Relaxed structures from a DFT study of these cases:
- RuO4 adsorbed on a full inhibitor layer of thiophene (bound by thiophene → C4H3S* + ½ H2; 3.9 per nm²) on bare TiN(100)
- RuO4 adsorbed on a full inhibitor layer of thiophene (bound by thiophene → C4H3S* + ½ H2; 3.9 per nm²), less one molecule per cell, on bare TiN(100)
- the reaction RuO4 → RuO3* + O* at a full inhibitor layer of thiophene (bound by thiophene → C4H3S* + ½ H2; 3.9 per nm²), less one molecule per cell, on bare TiN(100)

They can include metastable forms and reference structures, such as a clean host or a free molecule. Learned potentials proposed many of the starting structures, and made any amorphous part.

A slab (C24H18N80O4RuS6Ti80), relaxed in r2SCAN+rVV10 with the first 80 atoms held:
213
Lattice="13.3585 0 0 0 13.3585 0 0 0 25" pbc="T T F"
N 0 0 6
N 6.679 0 6
Ti 4.676 0.668 6
Ti 11.355 0.668 6
N 2.672 1.336 6
N 9.351 1.336 6
Ti 0.668 2.004 6
Ti 7.347 2.004 6
N 5.343 2.672 6
N 12.023 2.672 6
Ti 3.34 3.34 6
Ti 10.019 3.34 6
N 1.336 4.008 6
N 8.015 4.008 6
Ti 6.011 4.676 6
Ti 12.691 4.676 6
N 4.008 5.343 6
N 10.687 5.343 6
Ti 2.004 6.011 6
Ti 8.683 6.011 6
N 0 6.679 6
N 6.679 6.679 6
Ti 4.676 7.347 6
Ti 11.355 7.347 6
N 2.672 8.015 6
N 9.351 8.015 6
Ti 0.668 8.683 6
Ti 7.347 8.683 6
N 5.343 9.351 6
N 12.023 9.351 6
Ti 3.34 10.019 6
Ti 10.019 10.019 6
N 1.336 10.687 6
N 8.015 10.687 6
Ti 6.011 11.355 6
Ti 12.691 11.355 6
N 4.008 12.023 6
N 10.687 12.023 6
Ti 2.004 12.691 6
Ti 8.683 12.691 6
Ti 0 0 8.112
Ti 6.679 0 8.112
N 4.676 0.668 8.112
N 11.355 0.668 8.112
Ti 2.672 1.336 8.112
Ti 9.351 1.336 8.112
N 0.668 2.004 8.112
N 7.347 2.004 8.112
Ti 5.343 2.672 8.112
Ti 12.023 2.672 8.112
N 3.34 3.34 8.112
N 10.019 3.34 8.112
Ti 1.336 4.008 8.112
Ti 8.015 4.008 8.112
N 6.011 4.676 8.112
N 12.691 4.676 8.112
Ti 4.008 5.343 8.112
Ti 10.687 5.343 8.112
N 2.004 6.011 8.112
N 8.683 6.011 8.112
Ti 0 6.679 8.112
Ti 6.679 6.679 8.112
N 4.676 7.347 8.112
N 11.355 7.347 8.112
Ti 2.672 8.015 8.112
Ti 9.351 8.015 8.112
N 0.668 8.683 8.112
N 7.347 8.683 8.112
Ti 5.343 9.351 8.112
Ti 12.023 9.351 8.112
N 3.34 10.019 8.112
N 10.019 10.019 8.112
Ti 1.336 10.687 8.112
Ti 8.015 10.687 8.112
N 6.011 11.355 8.112
N 12.691 11.355 8.112
Ti 4.008 12.023 8.112
Ti 10.687 12.023 8.112
N 2.004 12.691 8.112
N 8.683 12.691 8.112
Ti 4.677 0.679 10.201
Ti 11.369 0.659 10.226
N 2.671 1.335 10.24
N 9.353 1.335 10.245
Ti 0.67 1.99 10.237
Ti 7.347 2.014 10.229
N 5.344 2.673 10.248
N 12.022 2.679 10.246
Ti 3.339 3.326 10.239
Ti 9.99 3.305 10.231
N 1.341 4.003 10.244
Ti 6.03 4.668 10.217
Ti 12.714 4.698 10.229
N 4.011 5.348 10.248
Ti 1.988 6.016 10.212
Ti 8.667 6.052 10.227
N 13.355 6.681 10.246
Ti 4.714 7.371 10.228
Ti 11.362 7.375 10.223
Ti 0.623 8.674 10.23
Ti 7.335 8.674 10.235
N 5.346 9.351 10.246
Ti 3.354 10.005 10.231
Ti 10.033 9.989 10.242
Ti 6.003 11.324 10.228
Ti 12.681 11.357 10.248
N 3.999 12.02 10.246
Ti 1.979 12.708 10.232
Ti 8.695 12.727 10.241
N -0.001 13.354 10.245
N 6.678 13.354 10.249
N 8.02 4.019 10.253
N 10.682 5.342 10.252
N 6.678 6.674 10.251
N 2.668 8.015 10.253
N 9.351 8.021 10.26
N 12.018 9.36 10.27
N 1.336 10.683 10.255
N 8.022 10.691 10.262
N 10.681 12.017 10.261
N 4.659 0.624 12.205
Ti 12.017 2.663 12.239
Ti 4.018 5.336 12.238
Ti 10.69 5.329 12.229
Ti 2.669 8.003 12.246
Ti 6.663 0.026 12.271
N 11.383 0.67 12.29
Ti 2.683 1.338 12.296
N 7.352 2.014 12.339
Ti 1.34 4.02 12.296
Ti 8.013 3.996 12.311
N 5.987 4.643 12.28
N 12.673 4.668 12.328
N 2.044 6.013 12.262
N 8.701 6.018 12.291
N 11.374 7.317 12.289
N 7.344 8.685 12.334
N 9.998 10.048 12.31
Ti 1.335 10.696 12.268
Ti 7.99 10.693 12.264
N 6.008 11.377 12.322
N 12.689 11.356 12.342
Ti 4.014 12.012 12.251
Ti 10.687 12.043 12.302
N 2.023 12.687 12.314
N 8.66 12.692 12.323
N 0.664 2.012 12.375
Ti 5.344 2.706 12.412
N 10.025 3.347 12.379
N 3.345 3.357 12.363
Ti 6.682 6.705 12.439
Ti 13.336 6.681 12.425
N 4.666 7.341 12.366
N 0.671 8.686 12.35
N 3.325 10.016 12.374
Ti 0.013 0.022 12.48
Ti 9.337 1.352 12.456
Ti 5.304 9.355 12.488
Ti 9.356 8.008 12.585
Ti 12.026 9.354 12.612
C 5.176 1.916 14.447
O 9.568 8.026 14.355
O 11.852 9.223 14.388
C 9.628 1.016 14.542
C 6.766 6.137 14.504
C 0.469 6.369 14.501
C 5.445 9.533 14.596
C 0.209 13.187 14.591
H 7.074 0.931 14.832
S 3.54 1.48 14.847
C 5.987 0.879 14.891
S 0.848 4.716 14.898
S 7.947 4.908 14.876
S 9.807 12.699 14.986
S 7.039 9.745 15.215
S 0.46 11.588 15.201
C 1.233 7.165 15.326
H 1.159 8.248 15.295
C 5.301 13.108 15.431
C 3.94 13.253 15.426
H 0.276 1.781 15.524
C 5.795 6.066 15.476
H 4.946 6.741 15.483
H 3.484 9.551 15.527
C 0.396 0.71 15.639
C 10.087 1.77 15.603
H 10.093 2.856 15.585
Ru 10.709 8.571 15.737
C 4.559 9.638 15.655
H 5.796 12.225 15.816
H 3.189 12.602 15.849
C 2.062 5.113 16.06
C 7.094 4.285 16.238
C 2.116 6.469 16.207
C 5.984 5.046 16.457
O 11.318 7.211 16.538
C 10.515 13.028 16.516
H 2.585 4.349 16.616
O 10.017 9.887 16.579
C 10.566 1.019 16.716
H 7.488 3.47 16.825
C 6.533 9.998 16.831
C 0.855 12.103 16.791
C 0.742 0.107 16.877
H 2.764 6.96 16.924
C 5.168 9.881 16.915
H 10.794 12.222 17.176
H 5.322 4.887 17.3
H 10.937 1.466 17.63
H 7.255 10.164 17.616
H 1.084 11.399 17.577
H 0.896 0.657 17.798
H 4.624 9.966 17.848

A slab (C24H18N80S6Ti80), relaxed in r2SCAN+rVV10 with the first 80 atoms held:
208
Lattice="13.3585 0 0 0 13.3585 0 0 0 25" pbc="T T F"
N 0 0 6
N 6.679 0 6
Ti 4.676 0.668 6
Ti 11.355 0.668 6
N 2.672 1.336 6
N 9.351 1.336 6
Ti 0.668 2.004 6
Ti 7.347 2.004 6
N 5.343 2.672 6
N 12.023 2.672 6
Ti 3.34 3.34 6
Ti 10.019 3.34 6
N 1.336 4.008 6
N 8.015 4.008 6
Ti 6.011 4.676 6
Ti 12.691 4.676 6
N 4.008 5.343 6
N 10.687 5.343 6
Ti 2.004 6.011 6
Ti 8.683 6.011 6
N 0 6.679 6
N 6.679 6.679 6
Ti 4.676 7.347 6
Ti 11.355 7.347 6
N 2.672 8.015 6
N 9.351 8.015 6
Ti 0.668 8.683 6
Ti 7.347 8.683 6
N 5.343 9.351 6
N 12.023 9.351 6
Ti 3.34 10.019 6
Ti 10.019 10.019 6
N 1.336 10.687 6
N 8.015 10.687 6
Ti 6.011 11.355 6
Ti 12.691 11.355 6
N 4.008 12.023 6
N 10.687 12.023 6
Ti 2.004 12.691 6
Ti 8.683 12.691 6
Ti 0 0 8.112
Ti 6.679 0 8.112
N 4.676 0.668 8.112
N 11.355 0.668 8.112
Ti 2.672 1.336 8.112
Ti 9.351 1.336 8.112
N 0.668 2.004 8.112
N 7.347 2.004 8.112
Ti 5.343 2.672 8.112
Ti 12.023 2.672 8.112
N 3.34 3.34 8.112
N 10.019 3.34 8.112
Ti 1.336 4.008 8.112
Ti 8.015 4.008 8.112
N 6.011 4.676 8.112
N 12.691 4.676 8.112
Ti 4.008 5.343 8.112
Ti 10.687 5.343 8.112
N 2.004 6.011 8.112
N 8.683 6.011 8.112
Ti 0 6.679 8.112
Ti 6.679 6.679 8.112
N 4.676 7.347 8.112
N 11.355 7.347 8.112
Ti 2.672 8.015 8.112
Ti 9.351 8.015 8.112
N 0.668 8.683 8.112
N 7.347 8.683 8.112
Ti 5.343 9.351 8.112
Ti 12.023 9.351 8.112
N 3.34 10.019 8.112
N 10.019 10.019 8.112
Ti 1.336 10.687 8.112
Ti 8.015 10.687 8.112
N 6.011 11.355 8.112
N 12.691 11.355 8.112
Ti 4.008 12.023 8.112
Ti 10.687 12.023 8.112
N 2.004 12.691 8.112
N 8.683 12.691 8.112
N 0.001 0.003 10.245
N 6.678 -0.001 10.249
Ti 4.675 0.681 10.202
Ti 11.36 0.654 10.229
N 2.67 1.335 10.242
N 9.353 1.338 10.248
Ti 0.67 1.985 10.242
Ti 7.347 2.021 10.233
Ti 3.341 3.326 10.24
Ti 9.999 3.313 10.234
N 1.34 4.001 10.247
N 8.018 4.012 10.247
Ti 6.027 4.669 10.218
Ti 12.712 4.697 10.23
N 10.681 5.338 10.246
Ti 1.979 6.016 10.218
Ti 8.654 6.019 10.224
N 0.001 6.68 10.248
Ti 11.378 7.34 10.22
Ti 4.71 7.365 10.233
N 9.349 8.019 10.247
Ti 0.654 8.666 10.233
Ti 7.31 8.677 10.228
N 5.339 9.353 10.245
N 12.02 9.361 10.249
Ti 3.358 10.007 10.232
Ti 10.014 10.03 10.235
Ti 6.012 11.328 10.231
Ti 12.695 11.384 10.23
N 4.003 12.02 10.248
Ti 1.986 12.705 10.231
Ti 8.691 12.728 10.234
N 5.343 2.673 10.252
N 12.023 2.676 10.251
N 4.009 5.347 10.25
N 6.677 6.674 10.252
N 2.676 8.012 10.25
N 1.339 10.683 10.251
N 8.016 10.693 10.253
N 10.682 12.024 10.251
N 4.661 0.623 12.208
Ti 12.018 2.66 12.244
Ti 4.02 5.339 12.24
Ti 10.691 5.343 12.233
Ti 9.359 8.023 12.235
Ti 12.018 9.353 12.245
Ti 6.664 0.024 12.269
N 11.379 0.671 12.295
Ti 2.679 1.335 12.295
N 7.351 2.012 12.342
Ti 1.337 4.02 12.296
Ti 8.018 4.005 12.306
N 5.99 4.647 12.289
N 12.674 4.669 12.333
N 2.043 6.012 12.272
N 8.705 6.026 12.309
Ti 2.662 8.008 12.25
N 7.355 8.684 12.346
Ti 1.337 10.691 12.269
Ti 8.006 10.691 12.259
N 12.681 11.346 12.323
N 6.012 11.376 12.327
Ti 4.014 12.009 12.253
Ti 10.679 12.026 12.293
N 2.023 12.684 12.316
N 8.663 12.691 12.328
Ti 9.338 1.352 12.444
N 0.663 2.009 12.385
Ti 5.345 2.703 12.413
N 10.027 3.349 12.378
N 3.343 3.355 12.365
Ti 6.694 6.702 12.446
Ti 13.329 6.695 12.428
N 4.669 7.337 12.366
N 11.346 7.351 12.379
N 0.661 8.689 12.368
N 3.327 10.016 12.375
N 10.013 10.021 12.387
Ti 0.003 0.002 12.458
Ti 5.323 9.349 12.464
C 5.167 1.904 14.458
C 6.8 6.15 14.529
C 0.492 6.379 14.522
C 9.628 1.038 14.554
C 5.441 9.506 14.593
C 0.18 13.024 14.582
H 7.069 0.927 14.837
S 3.533 1.449 14.85
C 5.982 0.868 14.897
S 0.847 4.715 14.911
S 7.951 4.888 14.889
S 9.823 12.73 15.014
S 0.362 11.362 15.063
C 1.301 7.152 15.329
H 1.282 8.238 15.284
S 7.012 9.641 15.295
H 3.444 9.635 15.424
C 5.304 13.085 15.421
C 3.942 13.217 15.41
C 5.837 6.1 15.511
H 5.004 6.794 15.522
C 10.085 1.803 15.606
H 10.086 2.888 15.574
C 4.514 9.654 15.609
C 0.445 0.438 15.692
H 0.39 1.521 15.664
H 5.805 12.199 15.792
H 3.195 12.551 15.819
C 2.097 5.083 16.046
C 2.191 6.437 16.188
C 7.1 4.288 16.261
C 6.008 5.073 16.488
C 10.528 13.078 16.543
H 2.625 4.306 16.578
C 10.57 1.071 16.729
C 0.824 11.723 16.683
H 7.473 3.456 16.838
H 2.878 6.914 16.878
C 5.067 9.863 16.902
C 6.437 9.905 16.89
C 0.789 13.077 16.872
H 10.838 12.295 17.218
H 5.344 4.924 17.331
H 1.033 10.947 17.403
H 10.946 1.53 17.635
H 7.112 10.042 17.721
H 1.003 0.187 17.826
H 4.479 9.985 17.804

A slab (C24H18N80O4RuS6Ti80, net moment 0.9 μB), relaxed in r2SCAN+rVV10 with the first 80 atoms held:
213
Lattice="13.3585 0 0 0 13.3585 0 0 0 25" pbc="T T F"
N 0 0 6
N 6.679 0 6
Ti 4.676 0.668 6
Ti 11.355 0.668 6
N 2.672 1.336 6
N 9.351 1.336 6
Ti 0.668 2.004 6
Ti 7.347 2.004 6
N 5.343 2.672 6
N 12.023 2.672 6
Ti 3.34 3.34 6
Ti 10.019 3.34 6
N 1.336 4.008 6
N 8.015 4.008 6
Ti 6.011 4.676 6
Ti 12.691 4.676 6
N 4.008 5.343 6
N 10.687 5.343 6
Ti 2.004 6.011 6
Ti 8.683 6.011 6
N 0 6.679 6
N 6.679 6.679 6
Ti 4.676 7.347 6
Ti 11.355 7.347 6
N 2.672 8.015 6
N 9.351 8.015 6
Ti 0.668 8.683 6
Ti 7.347 8.683 6
N 5.343 9.351 6
N 12.023 9.351 6
Ti 3.34 10.019 6
Ti 10.019 10.019 6
N 1.336 10.687 6
N 8.015 10.687 6
Ti 6.011 11.355 6
Ti 12.691 11.355 6
N 4.008 12.023 6
N 10.687 12.023 6
Ti 2.004 12.691 6
Ti 8.683 12.691 6
Ti 0 0 8.112
Ti 6.679 0 8.112
N 4.676 0.668 8.112
N 11.355 0.668 8.112
Ti 2.672 1.336 8.112
Ti 9.351 1.336 8.112
N 0.668 2.004 8.112
N 7.347 2.004 8.112
Ti 5.343 2.672 8.112
Ti 12.023 2.672 8.112
N 3.34 3.34 8.112
N 10.019 3.34 8.112
Ti 1.336 4.008 8.112
Ti 8.015 4.008 8.112
N 6.011 4.676 8.112
N 12.691 4.676 8.112
Ti 4.008 5.343 8.112
Ti 10.687 5.343 8.112
N 2.004 6.011 8.112
N 8.683 6.011 8.112
Ti 0 6.679 8.112
Ti 6.679 6.679 8.112
N 4.676 7.347 8.112
N 11.355 7.347 8.112
Ti 2.672 8.015 8.112
Ti 9.351 8.015 8.112
N 0.668 8.683 8.112
N 7.347 8.683 8.112
Ti 5.343 9.351 8.112
Ti 12.023 9.351 8.112
N 3.34 10.019 8.112
N 10.019 10.019 8.112
Ti 1.336 10.687 8.112
Ti 8.015 10.687 8.112
N 6.011 11.355 8.112
N 12.691 11.355 8.112
Ti 4.008 12.023 8.112
Ti 10.687 12.023 8.112
N 2.004 12.691 8.112
N 8.683 12.691 8.112
Ti 4.677 0.679 10.201
Ti 11.369 0.66 10.226
N 2.67 1.335 10.24
N 9.353 1.335 10.245
Ti 0.67 1.99 10.237
Ti 7.347 2.014 10.229
N 5.344 2.673 10.248
N 12.022 2.679 10.246
Ti 3.339 3.326 10.239
Ti 9.99 3.304 10.231
N 1.341 4.003 10.244
Ti 6.03 4.668 10.218
Ti 12.714 4.698 10.229
N 4.011 5.348 10.248
Ti 1.988 6.016 10.212
Ti 8.668 6.054 10.228
N 13.355 6.68 10.246
Ti 4.714 7.371 10.228
Ti 11.36 7.377 10.224
Ti 0.622 8.674 10.229
Ti 7.337 8.673 10.237
N 5.346 9.351 10.247
Ti 3.355 10.005 10.231
Ti 10.033 9.985 10.243
Ti 6.002 11.324 10.228
Ti 12.68 11.357 10.248
N 3.999 12.02 10.246
Ti 1.979 12.708 10.232
Ti 8.695 12.726 10.241
N -0.001 13.353 10.246
N 6.678 13.354 10.249
N 8.021 4.019 10.253
N 10.682 5.342 10.252
N 6.678 6.674 10.252
N 2.667 8.015 10.254
N 9.351 8.02 10.256
N 12.018 9.36 10.266
N 1.336 10.683 10.255
N 8.022 10.691 10.264
N 10.68 12.017 10.262
N 4.659 0.623 12.204
Ti 12.017 2.662 12.239
Ti 4.018 5.336 12.238
Ti 10.69 5.328 12.228
Ti 2.67 8.002 12.246
Ti 6.663 0.026 12.271
N 11.383 0.669 12.29
Ti 2.683 1.338 12.296
N 7.351 2.013 12.339
Ti 1.34 4.02 12.297
Ti 8.013 3.994 12.313
N 5.987 4.642 12.28
N 12.672 4.668 12.327
N 2.044 6.014 12.262
N 8.702 6.017 12.29
N 11.374 7.316 12.289
N 0.671 8.685 12.348
N 7.345 8.685 12.335
N 9.997 10.046 12.308
Ti 1.336 10.696 12.267
Ti 7.989 10.693 12.266
N 6.008 11.377 12.322
N 12.689 11.359 12.339
Ti 4.014 12.012 12.252
Ti 10.685 12.044 12.304
N 2.022 12.687 12.313
N 8.659 12.692 12.323
N 0.665 2.012 12.375
Ti 5.344 2.706 12.412
N 10.025 3.347 12.378
N 3.345 3.357 12.363
Ti 6.682 6.705 12.44
Ti 13.336 6.681 12.427
N 4.666 7.34 12.365
N 3.324 10.016 12.374
Ti 0.014 0.023 12.485
Ti 9.337 1.352 12.458
Ti 5.303 9.355 12.491
Ti 9.358 8.005 12.625
Ti 12.027 9.357 12.636
C 5.174 1.914 14.446
O 9.584 8.029 14.369
O 11.847 9.239 14.385
C 9.629 1.019 14.541
C 6.768 6.136 14.503
C 0.46 6.366 14.503
C 5.442 9.534 14.594
C 0.214 13.182 14.594
H 7.07 0.924 14.833
S 3.536 1.479 14.844
C 5.982 0.874 14.889
S 0.842 4.712 14.895
S 7.944 4.902 14.873
S 9.799 12.701 14.986
S 7.037 9.743 15.213
S 0.447 11.575 15.192
C 1.226 7.16 15.329
H 1.15 8.243 15.301
C 5.293 13.103 15.426
C 3.933 13.25 15.42
H 0.294 1.767 15.545
C 5.797 6.068 15.475
H 4.952 6.748 15.484
H 3.479 9.558 15.524
C 10.093 1.773 15.599
H 10.105 2.859 15.581
C 0.403 0.693 15.651
C 4.555 9.642 15.651
Ru 10.704 8.626 15.78
H 5.787 12.218 15.81
H 3.18 12.6 15.842
C 2.059 5.107 16.055
C 7.089 4.281 16.235
C 2.111 6.463 16.205
C 5.983 5.047 16.455
O 9.946 9.969 16.544
C 10.51 13.03 16.515
H 2.582 4.343 16.609
C 10.568 1.021 16.713
O 11.335 7.372 16.729
H 7.481 3.466 16.822
C 6.53 10 16.827
C 0.831 12.072 16.79
C 0.734 0.077 16.886
H 2.76 6.952 16.923
C 5.165 9.886 16.911
H 10.779 12.22 17.175
H 5.322 4.891 17.3
H 10.94 1.467 17.627
H 7.253 10.167 17.611
H 1.038 11.355 17.57
H 0.882 0.616 17.814
H 4.621 9.974 17.843

A slab (C24H18N80O4RuS6Ti80, net moment 1.6 μB), relaxed in r2SCAN+rVV10 with the first 80 atoms held:
213
Lattice="13.3585 0 0 0 13.3585 0 0 0 25" pbc="T T F"
N 0 0 6
N 6.679 0 6
Ti 4.676 0.668 6
Ti 11.355 0.668 6
N 2.672 1.336 6
N 9.351 1.336 6
Ti 0.668 2.004 6
Ti 7.347 2.004 6
N 5.343 2.672 6
N 12.023 2.672 6
Ti 3.34 3.34 6
Ti 10.019 3.34 6
N 1.336 4.008 6
N 8.015 4.008 6
Ti 6.011 4.676 6
Ti 12.691 4.676 6
N 4.008 5.343 6
N 10.687 5.343 6
Ti 2.004 6.011 6
Ti 8.683 6.011 6
N 0 6.679 6
N 6.679 6.679 6
Ti 4.676 7.347 6
Ti 11.355 7.347 6
N 2.672 8.015 6
N 9.351 8.015 6
Ti 0.668 8.683 6
Ti 7.347 8.683 6
N 5.343 9.351 6
N 12.023 9.351 6
Ti 3.34 10.019 6
Ti 10.019 10.019 6
N 1.336 10.687 6
N 8.015 10.687 6
Ti 6.011 11.355 6
Ti 12.691 11.355 6
N 4.008 12.023 6
N 10.687 12.023 6
Ti 2.004 12.691 6
Ti 8.683 12.691 6
Ti 0 0 8.112
Ti 6.679 0 8.112
N 4.676 0.668 8.112
N 11.355 0.668 8.112
Ti 2.672 1.336 8.112
Ti 9.351 1.336 8.112
N 0.668 2.004 8.112
N 7.347 2.004 8.112
Ti 5.343 2.672 8.112
Ti 12.023 2.672 8.112
N 3.34 3.34 8.112
N 10.019 3.34 8.112
Ti 1.336 4.008 8.112
Ti 8.015 4.008 8.112
N 6.011 4.676 8.112
N 12.691 4.676 8.112
Ti 4.008 5.343 8.112
Ti 10.687 5.343 8.112
N 2.004 6.011 8.112
N 8.683 6.011 8.112
Ti 0 6.679 8.112
Ti 6.679 6.679 8.112
N 4.676 7.347 8.112
N 11.355 7.347 8.112
Ti 2.672 8.015 8.112
Ti 9.351 8.015 8.112
N 0.668 8.683 8.112
N 7.347 8.683 8.112
Ti 5.343 9.351 8.112
Ti 12.023 9.351 8.112
N 3.34 10.019 8.112
N 10.019 10.019 8.112
Ti 1.336 10.687 8.112
Ti 8.015 10.687 8.112
N 6.011 11.355 8.112
N 12.691 11.355 8.112
Ti 4.008 12.023 8.112
Ti 10.687 12.023 8.112
N 2.004 12.691 8.112
N 8.683 12.691 8.112
Ti 4.674 0.68 10.201
Ti 11.364 0.658 10.221
N 2.671 1.337 10.238
N 9.353 1.342 10.246
Ti 0.674 1.989 10.236
Ti 7.346 2.012 10.227
N 5.346 2.675 10.246
N 12.022 2.674 10.24
Ti 3.35 3.323 10.233
Ti 9.998 3.336 10.225
Ti 6.026 4.681 10.224
Ti 12.663 4.707 10.222
N 4.01 5.349 10.245
N 10.681 5.344 10.244
Ti 1.997 6.014 10.214
Ti 4.713 7.371 10.222
N 2.668 8.017 10.249
N 9.351 8.016 10.244
Ti 0.614 8.686 10.225
Ti 7.341 8.662 10.241
N 5.353 9.35 10.246
Ti 3.364 10.002 10.226
Ti 10.043 9.976 10.245
N 1.338 10.686 10.247
Ti 6.003 11.325 10.227
Ti 12.678 11.364 10.241
N 4.001 12.02 10.243
Ti 1.981 12.711 10.228
Ti 8.697 12.721 10.232
N -0.001 13.355 10.243
N 6.679 13.354 10.245
N 1.331 4.005 10.252
N 8.016 4.019 10.255
Ti 8.705 6.04 10.264
N 6.688 6.672 10.26
N 13.351 6.683 10.254
Ti 11.34 7.349 10.271
N 12.017 9.352 10.254
N 8.024 10.686 10.26
N 10.679 12.015 10.258
N 4.659 0.623 12.206
Ti 12.028 2.646 12.227
Ti 3.998 5.34 12.24
Ti 2.684 8.011 12.243
Ti 1.348 10.699 12.248
Ti 4.018 12.011 12.247
Ti 6.663 0.027 12.264
N 11.383 0.669 12.287
Ti 2.679 1.34 12.294
N 7.347 2.008 12.341
N 10.018 3.32 12.35
Ti 1.334 4.021 12.278
Ti 7.998 3.981 12.311
N 5.98 4.644 12.282
N 12.695 4.658 12.268
N 2.021 6.019 12.304
N 8.678 5.997 12.286
Ti 0.051 6.685 12.33
N 0.69 8.695 12.303
N 10.002 10.053 12.323
Ti 7.993 10.702 12.25
N 6.012 11.378 12.326
N 12.694 11.362 12.348
Ti 10.684 12.049 12.3
N 2.025 12.688 12.313
N 8.66 12.691 12.315
N 0.665 2.015 12.378
Ti 5.339 2.705 12.408
N 3.336 3.358 12.361
N 4.671 7.343 12.36
N 11.378 7.333 12.355
N 7.339 8.69 12.364
N 3.325 10.021 12.364
Ti 0.017 0.023 12.482
Ti 9.332 1.338 12.452
Ti 6.66 6.694 12.466
Ti 5.315 9.363 12.488
Ti 10.696 5.263 12.635
Ti 9.322 8.023 12.726
Ti 12.051 9.402 12.676
C 5.165 1.94 14.449
O 10.882 5.365 14.356
O 9.56 7.929 14.392
O 12.087 9.137 14.377
C 9.618 0.995 14.539
C 6.78 6.142 14.53
C 5.332 9.566 14.599
C 0.214 13.234 14.595
Ru 11.544 7.217 14.724
S 3.528 1.51 14.85
C 0.137 6.573 14.761
C 5.973 0.91 14.913
H 7.06 0.957 14.852
S 7.845 4.812 14.859
S 0.705 4.911 14.995
S 9.818 12.673 14.962
C 1.195 7.405 15.111
H 1.054 8.48 15.126
H 3.282 9.794 15.282
S 0.424 11.653 15.26
S 6.853 9.624 15.406
H 0.307 1.858 15.464
C 2.284 5.39 15.462
C 2.389 6.758 15.497
C 4.335 9.759 15.544
C 5.284 13.152 15.476
C 3.924 13.3 15.468
C 0.402 0.788 15.617
C 10.096 1.743 15.594
H 10.113 2.83 15.576
C 5.89 6.207 15.579
H 5.167 7.007 15.648
H 3.046 4.655 15.687
H 3.28 7.288 15.803
H 5.776 12.272 15.873
H 3.169 12.657 15.898
C 7.015 4.288 16.27
O 11.448 7.269 16.439
C 10.555 12.994 16.481
C 6.025 5.184 16.562
C 10.599 0.984 16.691
H 7.362 3.445 16.847
C 0.794 12.212 16.84
C 0.716 0.221 16.879
C 4.802 9.934 16.872
C 6.172 9.907 16.952
H 10.869 12.194 17.132
H 5.429 5.128 17.465
H 10.99 1.425 17.6
H 4.158 10.077 17.731
H 0.989 11.526 17.651
H 0.869 0.798 17.783
H 6.794 10.002 17.829
